Relaxed structures: F-43m ZnSe(100) on I4/mmm SrO2(001)

4 cells of ZnSe(100) on 5 of SrO2(001), with [01-1] along [120]; the film is strained by −1.1% and −1.1% in the plane and +1.3% along its normal. The learned potential PET-MAD placed the film on the substrate, for up to three pairs of terminations. DFT then relaxed up to 6 Å on each side of the interface, with the rest of the substrate held and the rest of the film rigid, and the same atoms of each slab alone.

The interface (60 O, 28 Se, 30 Sr and 28 Zn atoms), relaxed in r2SCAN+rVV10:
146
Lattice="3.5317 7.0633 0 -7.0633 3.5317 0 0 0 51.84" pbc="T T F"
O -3.536 3.525 6.815
O -0.004 3.525 6.815
O -3.536 7.056 6.815
O -0.004 7.056 6.815
O 3.528 7.056 6.815
Sr -1.77 1.759 7.614
Sr -5.301 5.291 7.614
Sr -1.77 5.291 7.614
Sr 1.762 5.291 7.614
Sr -1.77 8.822 7.614
O -3.535 3.525 8.323
O -0.003 3.525 8.323
O -3.535 7.057 8.323
O -0.003 7.057 8.323
O 3.528 7.057 8.323
O -1.775 1.771 10.167
O -5.307 5.303 10.167
O -1.775 5.303 10.167
O 1.756 5.303 10.167
O -1.775 8.835 10.167
Sr -3.536 3.532 10.918
Sr -0.005 3.532 10.918
Sr -3.536 7.064 10.918
Sr -0.005 7.064 10.918
Sr 3.527 7.064 10.918
O -1.766 1.766 11.658
O -5.298 5.298 11.658
O -1.766 5.298 11.658
O 1.766 5.298 11.658
O -1.766 8.829 11.658
O 0 0 13.481
O -3.532 3.532 13.481
O 0 3.532 13.481
O -3.532 7.063 13.481
O 0 7.063 13.481
Sr -1.766 1.766 14.23
Sr -5.298 5.298 14.23
Sr -1.766 5.298 14.23
Sr 1.766 5.298 14.23
Sr -1.766 8.829 14.23
O 0 0 14.979
O -3.532 3.532 14.979
O 0 3.532 14.979
O -3.532 7.063 14.979
O 0 7.063 14.979
O -1.766 1.766 16.801
O -5.298 5.298 16.801
O -1.766 5.298 16.801
O 1.766 5.298 16.801
O -1.766 8.829 16.801
Sr 0 0 17.55
Sr -3.532 3.532 17.55
Sr 0 3.532 17.55
Sr -3.532 7.063 17.55
Sr 0 7.063 17.55
O -1.766 1.766 18.299
O -5.298 5.298 18.299
O -1.766 5.298 18.299
O 1.766 5.298 18.299
O -1.766 8.829 18.299
O 0 0 20.121
O -3.532 3.532 20.121
O 0 3.532 20.121
O -3.532 7.063 20.121
O 0 7.063 20.121
Sr 1.776 5.309 20.848
Sr -1.762 1.753 20.86
Sr -5.298 5.298 20.883
Sr -1.77 5.31 20.86
Sr -1.774 8.819 20.859
O -3.559 3.495 21.6
O 0.032 3.574 21.6
O -3.549 7.109 21.614
O 0.004 7.059 21.611
O -3.52 10.55 21.615
O -1.715 1.734 23.329
O -1.827 5.331 23.328
O -5.305 5.288 23.404
O 1.703 5.237 23.644
O -1.683 8.85 23.612
Sr -0.061 3.477 24.048
Sr -3.488 3.583 24.055
Sr 0.007 7.057 24.217
Sr 0.009 0.034 24.313
Sr -3.532 7.03 24.302
O -1.826 1.785 24.828
O -1.708 5.277 24.827
O -5.303 5.314 24.903
O 1.832 5.37 25.143
O -1.834 8.801 25.116
Zn 1.166 4.593 27.042
Zn -4.635 2.329 27.076
Se -2.539 1.579 27.628
Se -0.95 5.282 27.623
Se -4.072 6.866 27.641
Se -6.472 3.576 27.651
Zn -1.739 3.436 29.057
Zn -5.268 5.222 29.057
Zn 0.014 6.964 29.141
Zn -3.511 8.747 29.146
Se 0.03 2.568 30.51
Se -3.511 4.317 30.504
Se 1.78 6.08 30.568
Se -1.74 7.871 30.566
Zn -0.851 0.808 31.956
Zn -4.382 2.579 31.97
Zn 0.894 4.309 31.973
Zn -2.638 6.078 31.955
Se -2.627 1.678 33.393
Se -6.159 3.443 33.393
Se -0.862 5.209 33.393
Se -4.393 6.975 33.393
Zn -1.744 3.443 34.822
Zn -5.276 5.209 34.822
Zn 0.021 6.975 34.822
Zn -3.51 8.741 34.822
Se 0.021 2.56 36.252
Se -3.51 4.326 36.252
Se 1.787 6.092 36.252
Se -1.745 7.858 36.252
Zn -0.862 0.795 37.681
Zn -4.393 2.561 37.681
Zn 0.904 4.326 37.681
Zn -2.627 6.092 37.681
Se -2.627 1.678 39.111
Se -6.159 3.443 39.111
Se -0.862 5.209 39.111
Se -4.393 6.975 39.111
Zn -1.744 3.443 40.54
Zn -5.276 5.209 40.54
Zn 0.021 6.975 40.54
Zn -3.51 8.741 40.54
Se 0.008 2.564 41.968
Se -3.5 4.318 41.968
Se 1.798 6.084 41.968
Se -1.758 7.862 41.968
Zn -0.862 0.792 43.413
Zn -4.395 2.558 43.414
Zn 0.902 4.324 43.414
Zn -2.628 6.09 43.413
Se -2.743 1.447 44.893
Se -6.043 3.675 44.894
Se -0.746 5.441 44.894
Se -4.508 6.745 44.893
Zn -1.743 3.444 45.026
Zn -3.509 8.742 45.026

The strained slab of F-43m ZnSe(100) alone (28 Se and 28 Zn atoms), relaxed in r2SCAN+rVV10:
56
Lattice="3.5317 7.0633 0 -7.0633 3.5317 0 0 0 30.72" pbc="T T F"
Zn -4.4 2.562 6.568
Zn 0.897 4.327 6.568
Se -2.397 1.559 6.711
Se -6.404 3.562 6.712
Se -1.106 5.328 6.712
Se -4.163 6.857 6.711
Zn -1.75 3.443 8.193
Zn -5.282 5.209 8.193
Zn 0.015 6.975 8.193
Zn -3.516 8.74 8.193
Se 0.022 2.573 9.643
Se -3.523 4.311 9.642
Se 1.774 6.077 9.642
Se -1.744 7.87 9.643
Zn -0.865 0.792 11.059
Zn -4.397 2.558 11.079
Zn 0.901 4.324 11.079
Zn -2.631 6.089 11.059
Se -2.632 1.673 12.498
Se -6.164 3.439 12.498
Se -0.866 5.205 12.498
Se -4.398 6.971 12.498
Zn -1.749 3.439 13.927
Zn -5.281 5.205 13.927
Zn 0.017 6.971 13.927
Zn -3.515 8.736 13.927
Se 0.017 2.556 15.356
Se -3.515 4.322 15.356
Se 1.783 6.088 15.356
Se -1.749 7.854 15.356
Zn -0.866 0.79 16.786
Zn -4.398 2.556 16.786
Zn 0.9 4.322 16.786
Zn -2.632 6.088 16.786
Se -2.632 1.673 18.215
Se -6.164 3.439 18.215
Se -0.866 5.205 18.215
Se -4.398 6.971 18.215
Zn -1.749 3.439 19.645
Zn -5.281 5.205 19.645
Zn 0.017 6.971 19.645
Zn -3.515 8.736 19.645
Se 0.004 2.56 21.072
Se -3.504 4.314 21.072
Se 1.793 6.08 21.072
Se -1.762 7.857 21.072
Zn -0.867 0.788 22.518
Zn -4.4 2.554 22.519
Zn 0.898 4.32 22.519
Zn -2.633 6.085 22.518
Se -2.747 1.443 23.997
Se -6.048 3.671 23.998
Se -0.75 5.436 23.998
Se -4.513 6.74 23.997
Zn -1.748 3.44 24.131
Zn -3.513 8.737 24.131

The interface (60 O, 28 Se, 30 Sr and 28 Zn atoms), relaxed in r2SCAN+rVV10:
146
Lattice="3.5317 7.0633 0 -7.0633 3.5317 0 0 0 56" pbc="T T F"
O -3.536 3.525 7.417
O -0.004 3.525 7.417
O -3.536 7.056 7.417
O -0.004 7.056 7.417
O 3.528 7.056 7.417
Sr -1.77 1.759 8.215
Sr -5.301 5.291 8.215
Sr -1.77 5.291 8.215
Sr 1.762 5.291 8.215
Sr -1.77 8.822 8.215
O -3.535 3.525 8.925
O -0.003 3.525 8.925
O -3.535 7.057 8.925
O -0.003 7.057 8.925
O 3.528 7.057 8.925
O -1.775 1.771 10.769
O -5.307 5.303 10.769
O -1.775 5.303 10.769
O 1.756 5.303 10.769
O -1.775 8.835 10.769
Sr -3.536 3.532 11.52
Sr -0.005 3.532 11.52
Sr -3.536 7.064 11.52
Sr -0.005 7.064 11.52
Sr 3.527 7.064 11.52
O -1.766 1.766 12.26
O -5.298 5.298 12.26
O -1.766 5.298 12.26
O 1.766 5.298 12.26
O -1.766 8.829 12.26
O 0 0 14.082
O -3.532 3.532 14.082
O 0 3.532 14.082
O -3.532 7.063 14.082
O 0 7.063 14.082
Sr -1.766 1.766 14.831
Sr -5.298 5.298 14.831
Sr -1.766 5.298 14.831
Sr 1.766 5.298 14.831
Sr -1.766 8.829 14.831
O 0 0 15.58
O -3.532 3.532 15.58
O 0 3.532 15.58
O -3.532 7.063 15.58
O 0 7.063 15.58
O -1.766 1.766 17.402
O -5.298 5.298 17.402
O -1.766 5.298 17.402
O 1.766 5.298 17.402
O -1.766 8.829 17.402
Sr 0 0 18.151
Sr -3.532 3.532 18.151
Sr 0 3.532 18.151
Sr -3.532 7.063 18.151
Sr 0 7.063 18.151
O -1.766 1.766 18.901
O -5.298 5.298 18.901
O -1.766 5.298 18.901
O 1.766 5.298 18.901
O -1.766 8.829 18.901
O 0 0 20.723
O -3.532 3.532 20.723
O 0 3.532 20.723
O -3.532 7.063 20.723
O 0 7.063 20.723
Sr -1.765 1.766 21.467
Sr -5.298 5.3 21.463
Sr -1.761 5.3 21.469
Sr 1.763 5.296 21.47
Sr -1.763 8.828 21.463
O -3.519 3.536 22.205
O -0.003 3.536 22.21
O -3.528 7.066 22.208
O 0.005 7.06 22.211
O 3.524 7.06 22.206
O -1.766 1.763 24.049
O -5.293 5.3 24.003
O -1.758 8.841 24.009
O -1.757 5.297 24.061
O 1.765 5.298 24.066
Sr 0.001 0.004 24.715
Sr -3.523 3.531 24.707
Sr -3.526 7.067 24.732
Sr 0 3.533 24.771
Sr 0.007 7.063 24.777
O -5.276 5.287 25.501
O -1.775 8.846 25.508
O -1.759 1.768 25.552
O -1.771 5.305 25.564
O 1.777 5.291 25.569
Se 0.802 2.393 28.124
Se -1.13 7.699 28.106
Zn 0.061 1.109 29.869
Zn 1.42 3.715 29.885
Zn -1.675 6.347 29.871
Zn -0.405 8.997 29.851
Se -1.936 1.521 31.2
Se -5.459 3.285 31.208
Se -0.133 5.039 31.221
Se -3.661 6.803 31.231
Zn -1.059 3.286 32.654
Zn -4.541 5.028 32.656
Zn 0.76 6.804 32.657
Zn -2.816 8.594 32.657
Se 0.733 2.395 34.072
Se -2.796 4.161 34.098
Se 2.502 5.929 34.097
Se -1.028 7.695 34.075
Zn -0.148 0.631 35.512
Zn -3.68 2.397 35.512
Zn 1.618 4.163 35.512
Zn -1.914 5.929 35.512
Se -1.914 1.514 36.942
Se -5.446 3.28 36.942
Se -0.148 5.046 36.942
Se -3.68 6.812 36.942
Zn -1.031 3.28 38.371
Zn -4.563 5.046 38.371
Zn 0.735 6.812 38.371
Zn -2.797 8.578 38.371
Se 0.735 2.397 39.801
Se -2.797 4.163 39.801
Se 2.501 5.929 39.801
Se -1.031 7.695 39.801
Zn -0.148 0.631 41.23
Zn -3.68 2.397 41.23
Zn 1.618 4.163 41.23
Zn -1.914 5.929 41.23
Se -1.914 1.514 42.66
Se -5.446 3.28 42.66
Se -0.148 5.046 42.66
Se -3.68 6.812 42.66
Zn -1.021 3.297 44.083
Zn -4.57 5.028 44.085
Zn 0.727 6.793 44.085
Zn -2.787 8.594 44.083
Se 0.736 2.398 45.529
Se -2.794 4.164 45.53
Se 2.503 5.93 45.53
Se -1.03 7.696 45.529
Zn -0.579 0.851 46.873
Zn -3.249 2.186 46.873
Zn -2.344 6.148 46.873
Zn -5.015 7.484 46.873
Se -1.92 1.506 48.606
Se -3.686 6.803 48.606

The strained slab of F-43m ZnSe(100) alone (28 Se and 28 Zn atoms), relaxed in r2SCAN+rVV10:
56
Lattice="3.5317 7.0633 0 -7.0633 3.5317 0 0 0 33.6" pbc="T T F"
Se 0.724 2.411 6.543
Se -1.027 7.701 6.542
Zn 0.077 1.086 8.293
Zn -3.9 1.955 8.294
Zn 1.401 3.719 8.294
Zn -1.681 6.379 8.293
Se -1.912 1.519 9.644
Se -5.443 3.286 9.64
Se -0.142 5.05 9.644
Se -3.673 6.814 9.641
Zn -1.049 3.296 11.085
Zn -4.533 5.037 11.084
Zn 0.764 6.804 11.086
Zn -2.815 8.593 11.082
Se 0.741 2.4 12.5
Se -2.791 4.166 12.524
Se 2.507 5.931 12.524
Se -1.026 7.698 12.5
Zn -0.14 0.633 13.939
Zn -3.672 2.399 13.939
Zn 1.626 4.164 13.939
Zn -1.906 5.93 13.939
Se -1.906 1.516 15.368
Se -5.437 3.281 15.368
Se -0.14 5.047 15.368
Se -3.672 6.813 15.368
Zn -1.023 3.281 16.798
Zn -4.554 5.047 16.798
Zn 0.743 6.813 16.798
Zn -2.788 8.579 16.798
Se 0.743 2.399 18.227
Se -2.789 4.164 18.227
Se 2.509 5.93 18.227
Se -1.023 7.696 18.227
Zn -0.14 0.633 19.657
Zn -3.672 2.399 19.657
Zn 1.626 4.164 19.657
Zn -1.906 5.93 19.657
Se -1.906 1.516 21.086
Se -5.437 3.281 21.086
Se -0.14 5.047 21.086
Se -3.672 6.813 21.086
Zn -1.013 3.298 22.509
Zn -4.562 5.029 22.511
Zn 0.736 6.795 22.511
Zn -2.779 8.596 22.509
Se 0.744 2.4 23.956
Se -2.786 4.165 23.956
Se 2.512 5.931 23.956
Se -1.022 7.697 23.956
Zn -0.57 0.852 25.299
Zn -3.241 2.188 25.299
Zn -2.336 6.15 25.299
Zn -5.007 7.485 25.299
Se -1.911 1.507 27.032
Se -3.677 6.805 27.032
